Relaxed crystal structures

Mn3Nb(PO4)6 (R3), relaxed in r2SCAN:
{"group": "R3", "cell": {"a": 8.212, "c": 21.67}, "sites": [["Mn", "3a", 0, 0, 0], ["Mn", "3a", 0, 0, 0.2117], ["Mn", "3a", 0, 0, 0.5065], ["Nb", "3a", 0, 0, 0.7205], ["P", "9b", 0.0049, 0.2905, 0.606], ["P", "9b", 0.0137, 0.7291, 0.1104], ["O", "9b", 0.076, 0.2167, 0.2606], ["O", "9b", -0.0214, 0.7946, 0.7708], ["O", "9b", 0.0816, 0.2163, 0.555], ["O", "9b", 0.0188, 0.8221, 0.049], ["O", "9b", 0.1438, 0.4718, 0.3335], ["O", "9b", 0.1939, 0.7369, 0.8293], ["O", "9b", 0.1452, 0.5, 0.6128], ["O", "9b", 0.2104, 0.7621, 0.1233]]}

Nb2MnFe3 (P63/mmc), relaxed in PBEsol:
{"group": "P6_3/mmc", "cell": {"a": 4.739, "c": 7.69}, "sites": [["Nb", "4f", "1/3", "2/3", 0.0642], ["Mn", "2a", 0, 0, 0], ["Fe", "6h", 0.8291, 0.6582, 0.25]]}

NbMnPd6 (P4/mmm), relaxed in r2SCAN:
{"group": "P4/mmm", "cell": {"a": 3.927, "c": 7.829}, "sites": [["Nb", "1a", 0, 0, 0], ["Mn", "1b", 0, 0, 0.5], ["Pd", "1c", 0.5, 0.5, 0], ["Pd", "1d", 0.5, 0.5, 0.5], ["Pd", "4i", 0, 0.5, 0.2455]]}

NbMnPd6 (P4/mmm), relaxed in r2SCAN:
{"group": "P4/mmm", "cell": {"a": 3.957, "c": 7.743}, "sites": [["Nb", "1a", 0, 0, 0], ["Mn", "1d", 0.5, 0.5, 0.5], ["Pd", "1c", 0.5, 0.5, 0], ["Pd", "1b", 0, 0, 0.5], ["Pd", "4i", 0, 0.5, 0.245]]}

Ti5NbMn4 (P4/mmm), relaxed in r2SCAN:
{"group": "P4/mmm", "cell": {"a": 3.005, "c": 15.97}, "sites": [["Ti", "1a", 0, 0, 0], ["Ti", "2g", 0, 0, 0.1932], ["Ti", "2g", 0, 0, 0.3748], ["Nb", "1d", 0.5, 0.5, 0.5], ["Mn", "2h", 0.5, 0.5, 0.0949], ["Mn", "2h", 0.5, 0.5, 0.2857]]}

Ti5NbMn4 (P4/mmm), no spin, relaxed in r2SCAN:
{"group": "P4/mmm", "cell": {"a": 2.973, "c": 15.781}, "sites": [["Ti", "1a", 0, 0, 0], ["Ti", "2g", 0, 0, 0.1871], ["Ti", "2g", 0, 0, 0.3699], ["Nb", "1d", 0.5, 0.5, 0.5], ["Mn", "2h", 0.5, 0.5, 0.0937], ["Mn", "2h", 0.5, 0.5, 0.2837]]}

NbMn2Pd9 (P4/mmm), relaxed in r2SCAN:
{"group": "P4/mmm", "cell": {"a": 3.918, "c": 11.745}, "sites": [["Nb", "1a", 0, 0, 0], ["Mn", "2g", 0, 0, 0.3386], ["Pd", "1c", 0.5, 0.5, 0], ["Pd", "2e", 0, 0.5, 0.5], ["Pd", "2h", 0.5, 0.5, 0.3315], ["Pd", "4i", 0, 0.5, 0.1638]]}

Hf3NbMn8 (P3m1), relaxed in r2SCAN:
{"group": "P3m1", "cell": {"a": 5.132, "c": 8.211}, "sites": [["Hf", "1a", 0, 0, 0], ["Hf", "1a", 0, 0, 0.367], ["Hf", "1b", "1/3", "2/3", 0.5059], ["Nb", "1b", "1/3", "2/3", 0.865], ["Mn", "1c", "2/3", "1/3", 0.4355], ["Mn", "1c", "2/3", "1/3", 0.9346], ["Mn", "3d", 0.4954, 0.5046, 0.1831], ["Mn", "3d", 0.8373, 0.1627, 0.6867]]}

Hf3NbMn8 (P3m1), no spin, relaxed in r2SCAN:
{"group": "P3m1", "cell": {"a": 4.833, "c": 8.012}, "sites": [["Hf", "1a", 0, 0, 0], ["Hf", "1a", 0, 0, 0.376], ["Hf", "1b", "1/3", "2/3", 0.5035], ["Nb", "1b", "1/3", "2/3", 0.8767], ["Mn", "1c", "2/3", "1/3", 0.4422], ["Mn", "1c", "2/3", "1/3", 0.94], ["Mn", "3d", 0.4955, 0.5045, 0.1877], ["Mn", "3d", 0.8376, 0.1624, 0.692]]}
